Relaxed surfaces of ZnS (P63mc)

Miller indices refer to the conventional cell with roughly a = 3.8 Å, c = 6.2 Å. A slab's termination, or an adsorbate's site, needn't be the most stable one. Unless it was free, the lattice is the bulk crystal's, which may come from another functional.

A (10-10) slab (10 S and 10 Zn atoms), relaxed in r2SCAN:
20
Lattice="3.8064 0 0 0 6.2449 0 0 0 28.2248" pbc="T T F"
S 1.903 2.399 6.829
Zn 1.903 0.3 7.489
Zn 0 3.036 7.958
S 0 5.427 8.083
S 0 2.305 10.232
Zn 0 6.216 10.317
Zn 1.903 3.066 11.338
S 1.903 5.413 11.384
S 1.903 2.297 13.548
Zn 1.903 6.206 13.583
Zn 0 3.084 14.641
S 0 5.419 14.677
S 0 2.29 16.84
Zn 0 6.189 16.887
Zn 1.903 3.094 17.908
S 1.903 5.428 17.992
S 1.903 2.305 20.142
Zn 1.903 6.158 20.266
Zn 0 3.422 20.735
S 0 5.521 21.395

A (11-20) slab (14 S and 14 Zn atoms), relaxed in r2SCAN:
28
Lattice="6.2449 0 0 0 6.593 0 0 0 25.3593" pbc="T T F"
S 2.342 1.179 6.858
S 5.464 5.414 6.858
Zn 0.211 0.756 7.403
Zn 3.334 5.836 7.403
Zn 3.071 2.191 8.799
Zn 6.193 4.402 8.799
S 5.425 2.19 8.872
S 2.303 4.403 8.872
S 2.301 1.111 10.76
Zn 6.203 1.096 10.795
Zn 3.081 5.497 10.795
S 5.423 5.482 10.76
Zn 3.073 2.191 12.68
S 5.413 2.2 12.68
S 2.29 4.393 12.68
Zn 6.195 4.402 12.68
S 2.301 1.111 14.599
Zn 6.203 1.096 14.564
Zn 3.081 5.497 14.564
S 5.423 5.482 14.599
S 5.425 2.19 16.487
S 2.303 4.403 16.487
Zn 3.071 2.191 16.56
Zn 6.193 4.402 16.56
Zn 0.211 0.756 17.956
Zn 3.334 5.836 17.956
S 2.342 1.179 18.501
S 5.464 5.414 18.501

A (21-30) slab (18 S and 18 Zn atoms), relaxed in r2SCAN:
36
Lattice="6.2449 0 0 0 10.0709 0 0 0 24.3229" pbc="T T F"
S 2.343 7.965 6.848
S 5.453 5.661 7.299
Zn 0.223 7.653 7.47
Zn 3.321 6.173 7.767
S 2.348 1.503 8.054
Zn 3.015 9.424 8.517
S 5.402 9.337 8.636
Zn 0.245 1.267 8.696
Zn 6.196 5.021 9.383
S 2.301 5.021 9.471
Zn 3.065 2.81 9.79
S 5.415 2.869 9.901
S 2.288 8.635 10.66
Zn 6.189 8.612 10.759
S 5.408 6.447 11.103
Zn 3.061 6.478 11.144
S 2.29 2.16 11.926
Zn 6.191 2.171 12.007
Zn 3.068 10.058 12.316
S 5.412 10.069 12.397
S 2.286 5.782 13.219
Zn 6.184 5.751 13.179
Zn 3.067 3.617 13.564
S 5.411 3.594 13.663
S 2.293 9.359 14.422
Zn 6.187 9.419 14.533
Zn 3.074 7.208 14.94
S 5.423 7.208 14.852
Zn 3.367 0.892 15.627
S 2.28 2.892 15.687
Zn 6.138 2.805 15.806
S 5.471 0.655 16.268
Zn 0.198 6.056 16.556
Zn 3.345 4.576 16.853
S 2.33 6.568 17.024
S 5.465 4.264 17.475
